Relaxed crystal structures

La2C2S (C2/c), relaxed in r2SCAN:
{"group": "C2/c", "cell": {"a": 14.618, "b": 4.129, "c": 7.118, "beta": 104.35}, "sites": [["La", "8f", 0.1318, 0.2199, 0.1509], ["C", "8f", 0.2205, 0.3381, 0.5337], ["S", "4e", 0, 0.7209, 0.25]]}

La2C2Se (C2/c), relaxed in r2SCAN:
{"group": "C2/c", "cell": {"a": 14.47, "b": 4.287, "c": 7.23, "beta": 102.14}, "sites": [["La", "8f", 0.1402, 0.2015, 0.1415], ["C", "8f", 0.2283, 0.3672, 0.5297], ["Se", "4e", 0, 0.712, 0.25]]}

Th2C2S (C2/c), relaxed in r2SCAN:
{"group": "C2/c", "cell": {"a": 13.903, "b": 4.188, "c": 6.71, "beta": 101.93}, "sites": [["Th", "8f", 0.1417, 0.2076, 0.1465], ["C", "8f", 0.2195, 0.3662, 0.5279], ["S", "4e", 0, 0.71, 0.25]]}

Y2C2S (C2/c), relaxed in r2SCAN:
{"group": "C2/c", "cell": {"a": 13.816, "b": 3.854, "c": 6.709, "beta": 105.19}, "sites": [["Y", "8f", 0.1339, 0.2175, 0.1576], ["C", "8f", 0.2182, 0.3403, 0.5369], ["S", "4e", 0, 0.7285, 0.25]]}

La2C2Se (C2/c), relaxed in PBEsol:
{"group": "C2/c", "cell": {"a": 14.271, "b": 4.223, "c": 7.132, "beta": 102.3}, "sites": [["La", "8f", 0.1394, 0.1949, 0.1419], ["C", "8f", 0.2276, 0.369, 0.5299], ["Se", "4e", 0, 0.7031, 0.25]]}
